Relaxed structures from a DFT study of anatase TiO2 with 1 Bi for Ti and 1 F for O in 8 formula units; lowest arrangement found, stress-free

They can include metastable forms, forms that only their symmetry keeps from distorting, and reference structures, such as a clean host or a free molecule. Many lattices were held, and may come from another functional. Learned potentials proposed many of the starting structures, and made any amorphous part.

A crystal, started in the anatase structure (1 Bi, 1 F, 15 O and 7 Ti atoms), relaxed in PBEsol with the lattice free:
24
Lattice="3.7813 3.8133 0.0126 3.7763 -3.8084 0.0066 -0.0219 -0.0062 -10.2064" pbc="T T T"
Ti 3.761 0.027 -9.937
O 3.506 -1.751 -9.404
O 3.497 1.803 -9.412
O 0.084 0.022 -7.861
O 4.028 0.029 -7.93
Ti 3.82 -1.935 -7.479
Ti 3.827 1.873 -7.472
O 1.939 -1.823 -7.06
O 1.943 1.874 -7.057
O 3.82 -1.788 -5.487
O 3.823 1.817 -5.483
Ti 1.933 -1.849 -5.109
Ti 1.933 1.913 -5.108
O 1.812 0.023 -4.717
O 5.834 0.024 -4.703
O 1.905 -1.88 -3.107
O 5.672 -1.882 -3.095
F 3.803 0.033 -2.916
Ti 5.739 0.021 -2.796
Ti 1.834 0.019 -2.73
O 3.778 -3.793 -2.359
O 2.258 0.021 -0.858
O 5.305 0.031 -0.769
Bi 3.75 -3.78 0.003

A crystal, started in the anatase structure (BiTi7O15F), relaxed in r2SCAN+rVV10 with the lattice free:
{"group": "Cm", "cell": {"a": 7.548, "b": 7.598, "c": 10.235, "beta": 90.17}, "sites": [["Bi", "2a", 0.4938, 0.5, 0.9995], ["F", "2a", 0.0023, 0.5, 0.2891], ["O", "2a", 0.008, 0, 0.7696], ["O", "2a", 0.0381, 0.5, 0.7788], ["O", "2a", 0.2005, 0.5, 0.076], ["O", "2a", 0.2354, 0, 0.4624], ["O", "2a", 0.2741, 0.5, 0.4621], ["O", "2a", 0.2991, 0, 0.0863], ["O", "2a", 0.4988, 0.5, 0.2307], ["O", "4b", 0.0048, 0.2667, 0.5388], ["O", "4b", 0.2502, 0.2497, 0.3048], ["O", "4b", 0.256, 0.2392, 0.6917], ["O", "4b", 0.4571, 0.233, 0.9223], ["Ti", "2a", 0.2416, 0, 0.2672], ["Ti", "2a", 0.2588, 0.5, 0.2753], ["Ti", "2a", 0.4983, 0, 0.9741], ["Ti", "4b", 0.0042, 0.2506, 0.7333], ["Ti", "4b", 0.2546, 0.2464, 0.501]]}

A crystal, started in the anatase structure (BiTi7O15F), relaxed in LDA with the lattice free:
{"group": "Cm", "cell": {"a": 7.491, "b": 7.535, "c": 10.146, "beta": 90.52}, "sites": [["Bi", "2a", 0.4931, 0.5, 0.0004], ["F", "2a", 0.0005, 0.5, 0.2877], ["O", "2a", 0.0153, 0, 0.7708], ["O", "2a", 0.039, 0.5, 0.7796], ["O", "2a", 0.1977, 0.5, 0.0777], ["O", "2a", 0.2377, 0, 0.4625], ["O", "2a", 0.2721, 0.5, 0.4623], ["O", "2a", 0.2954, 0, 0.085], ["O", "2a", 0.4974, 0.5, 0.2309], ["O", "4b", 0.0053, 0.265, 0.5388], ["O", "4b", 0.2489, 0.2499, 0.3046], ["O", "4b", 0.2579, 0.2421, 0.6917], ["O", "4b", 0.4561, 0.2331, 0.9217], ["Ti", "2a", 0.2408, 0, 0.268], ["Ti", "2a", 0.2567, 0.5, 0.274], ["Ti", "2a", 0.496, 0, 0.974], ["Ti", "4b", 0.0074, 0.2503, 0.7333], ["Ti", "4b", 0.2548, 0.2475, 0.5009]]}
